Relaxed structures from a DFT study of interstitial Cu at the Σ7 (321)[-111] symmetric tilt grain boundary in diamond-cubic Si

They can include metastable forms and reference structures, such as a clean host or a free molecule. Learned potentials proposed many of the starting structures, and made any amorphous part.

A periodic cell (CuSi252, net moment 1 μB), relaxed in r2SCAN:
253
Lattice="12.5729 -5.8805 0 3.1432 11.7609 0 0 0 30.6674" pbc="T T T"
Si 6.671 -1.779 0.156
Si 3.53 4.101 0.156
Si 12.957 4.103 0.159
Si 5.874 0.246 0.95
Si 2.731 6.124 0.951
Si 12.159 6.127 0.954
Si 3.553 0.419 1.086
Si 12.983 0.423 1.092
Si 9.839 6.3 1.089
Si 13.009 -3.336 1.232
Si 9.864 2.538 1.231
Si 6.722 8.411 1.222
Si 2.771 2.515 1.681
Si 12.199 2.518 1.686
Si 9.056 8.395 1.682
Si 9.789 -1.384 2.038
Si 6.647 4.493 2.034
Si 3.502 10.377 2.03
Si 12.12 -1.387 2.208
Si 8.978 4.49 2.206
Si 5.834 10.363 2.189
Si 12.252 -5.085 2.718
Si 9.11 0.793 2.728
Si 5.967 6.671 2.724
Si 6.786 0.808 2.983
Si 3.643 6.691 2.981
Si 13.072 6.691 2.986
Si 9.044 -2.978 3.612
Si 5.903 2.901 3.608
Si 2.756 8.784 3.6
Si 6.698 -2.949 3.802
Si 3.558 2.933 3.798
Si 12.984 2.937 3.806
Si 3.559 -0.911 4.342
Si 12.987 -0.898 4.365
Si 5.927 -0.843 4.43
Si 2.785 5.039 4.427
Si 9.845 4.98 4.365
Si 12.214 5.044 4.439
Si 0.438 1.212 4.971
Si 9.865 1.206 4.989
Si 6.724 7.085 4.984
Si 2.778 1.176 5.119
Si 12.204 1.192 5.147
Si 9.062 7.071 5.147
Si 12.222 -2.592 5.793
Si 9.863 -2.549 5.778
Si 6.723 3.33 5.773
Si 9.081 3.29 5.796
Si 3.576 9.217 5.76
Si 5.936 9.17 5.781
Si 9.072 -0.458 6.5
Si 5.932 5.422 6.496
Si 15.361 5.433 6.476
Si 6.716 -0.438 6.586
Si 3.573 5.442 6.58
Si 13.004 5.451 6.596
Si 2.781 7.556 7.234
Si 9.071 -4.201 7.269
Si 3.58 1.601 7.279
Si 12.999 1.624 7.316
Si 5.936 1.671 7.256
Si 9.859 7.505 7.318
Si 13.01 -2.174 7.978
Si 5.934 -2.135 8.014
Si 2.792 3.707 7.965
Si 9.87 3.711 7.98
Si 12.22 3.744 8.017
Si 6.723 9.593 7.964
Si 0.436 -0.052 8.674
Si 2.798 -0.08 8.725
Si 9.86 -0.069 8.71
Si 12.216 -0.086 8.739
Si 6.722 5.813 8.705
Si 9.083 5.799 8.744
Si 12.218 -3.852 9.419
Si 9.86 -3.779 9.439
Si 9.098 2.029 9.426
Si 6.739 2.093 9.423
Si 5.926 7.91 9.39
Si 3.568 7.971 9.394
Si 3.581 4.115 10.126
Si 6.717 -1.7 10.195
Si 9.066 -1.706 10.245
Si 5.931 4.157 10.217
Si 13.003 4.173 10.196
Si 2.776 10.06 10.165
Si 2.792 6.231 10.755
Si 3.61 0.349 10.899
Si 13.015 0.321 10.915
Si 5.967 0.445 10.892
Si 9.885 6.217 10.921
Si 12.242 6.316 10.897
Si 12.99 -3.455 11.598
Si 2.788 2.436 11.571
Si 9.893 2.425 11.6
Si 12.272 2.437 11.617
Si 6.708 8.323 11.554
Si 9.074 8.321 11.572
Si 12.165 -1.375 12.344
Si 9.057 4.501 12.327
Si 5.887 10.411 12.28
Si 6.732 4.563 12.441
Si 3.567 10.475 12.357
Si 9.834 -1.295 12.484
Si 3.61 6.675 12.873
Si 6.75 0.915 13.078
Si 5.959 6.681 13.069
Si 13.027 6.783 13.08
Si 12.244 -5.064 13.163
Si 9.114 0.842 13.175
Si 6.81 -3.009 13.691
Si 3.704 2.87 13.679
Si 13.248 2.859 13.719
Si 3.006 8.721 13.803
Si 5.991 2.966 14.039
Si 9.105 -2.932 14.056
Si 5.89 -0.937 14.179
Si 2.765 4.937 14.16
Si 12.248 4.904 14.191
Si 3.6 -1.63 14.415
Si 9.965 4.21 14.443
Si 13.069 -1.68 14.461
Si 6.647 7.804 15.066
Si 13.009 -3.992 15.173
Si 9.908 1.912 15.166
Si 2.744 1.777 15.496
Si 12.224 1.769 15.502
Si 8.969 7.664 15.506
Cu 4.421 8.548 15.639
Si 3.506 -0.264 16.29
Si 12.98 -0.269 16.292
Si 9.806 5.632 16.262
Si 5.833 -0.428 16.426
Si 2.728 5.494 16.408
Si 12.135 5.472 16.42
Si 8.963 -2.552 16.57
Si 5.835 3.336 16.553
Si 2.653 9.332 16.943
Si 6.621 -2.52 17.028
Si 3.5 3.384 17.012
Si 12.889 3.375 17.061
Si 12.195 -4.485 17.407
Si 9.061 1.379 17.368
Si 5.871 7.294 17.408
Si 6.721 1.382 17.536
Si 9.86 -4.494 17.56
Si 3.531 7.26 17.664
Si 6.578 5.087 18.048
Si 9.732 -0.801 18.069
Si 12.061 -0.807 18.335
Si 8.909 5.072 18.311
Si 3.443 11.051 18.295
Si 2.63 -0.793 18.361
Si 12.943 -2.892 18.974
Si 9.774 2.974 18.966
Si 6.649 8.872 18.981
Si 2.721 2.956 19.143
Si 12.118 2.954 19.181
Si 8.998 8.823 19.156
Si 5.872 0.904 19.71
Si 12.14 6.779 19.721
Si 12.898 0.843 19.799
Si 3.505 0.854 19.792
Si 9.769 6.712 19.778
Si 2.694 6.754 19.803
Si 8.983 -1.212 20.339
Si 5.836 4.677 20.332
Si 6.643 -1.194 20.495
Si 3.499 4.666 20.53
Si 12.916 4.694 20.525
Si 15.259 4.708 20.485
Si 12.131 -3.335 21.145
Si 8.979 2.542 21.138
Si 6.624 2.592 21.148
Si 5.841 8.423 21.147
Si 9.77 -3.294 21.152
Si 3.482 8.473 21.191
Si 9.769 0.447 21.861
Si 0.351 0.481 21.948
Si 6.633 6.328 21.857
Si 8.991 6.301 21.941
Si 2.711 0.431 21.954
Si 12.126 0.425 21.959
Si 12.924 -1.683 22.629
Si 9.777 4.194 22.624
Si 6.641 10.08 22.624
Si 5.854 -1.633 22.668
Si 2.707 4.232 22.696
Si 12.13 4.251 22.689
Si 8.988 -3.721 23.337
Si 5.843 2.16 23.336
Si 3.492 2.117 23.389
Si 12.917 2.128 23.376
Si 2.699 8.036 23.363
Si 9.777 8.004 23.363
Si 8.991 0.049 24.073
Si 6.631 0.07 24.097
Si 3.489 5.946 24.109
Si 5.85 5.927 24.07
Si 15.279 5.947 24.131
Si 12.917 5.956 24.111
Si 12.14 -2.116 24.798
Si 9.782 -2.044 24.777
Si 6.639 3.835 24.776
Si 8.995 3.763 24.791
Si 5.855 9.646 24.792
Si 3.497 9.72 24.792
Si 9 7.565 25.543
Si 12.937 -4.176 25.635
Si 2.713 1.679 25.564
Si 9.793 1.691 25.595
Si 12.141 1.687 25.553
Si 6.651 7.571 25.59
Si 9.761 5.425 26.247
Si 3.477 -0.461 26.255
Si 12.906 -0.453 26.251
Si 5.835 -0.356 26.273
Si 2.691 5.522 26.282
Si 12.118 5.528 26.282
Si 6.64 -2.458 26.922
Si 9.01 -2.455 26.947
Si 3.498 3.422 26.932
Si 5.867 3.424 26.947
Si 12.925 3.426 26.929
Si 2.723 9.306 26.957
Si 9.83 -4.535 27.692
Si 6.689 1.342 27.683
Si 3.545 7.223 27.689
Si 12.154 -4.605 27.848
Si 9.013 1.269 27.822
Si 5.87 7.148 27.818
Si 2.686 -0.929 28.429
Si 12.116 -0.922 28.427
Si 8.973 4.956 28.423
Si 9.758 -0.856 28.514
Si 6.616 5.024 28.512
Si 3.472 10.906 28.521
Si 2.567 2.998 29.023
Si 11.997 3 29.023
Si 8.855 8.879 29.018
Si 12.858 -2.97 29.408
Si 9.714 2.903 29.395
Si 6.574 8.778 29.392
Si 3.514 0.943 29.515
Si 12.943 0.946 29.519
Si 9.799 6.824 29.516
Si 5.784 1.653 29.792
Si 2.64 7.534 29.796
Si 12.067 7.536 29.799
Si 8.979 -1.922 30.504
Si 5.838 3.955 30.5
Si 2.691 9.835 30.503
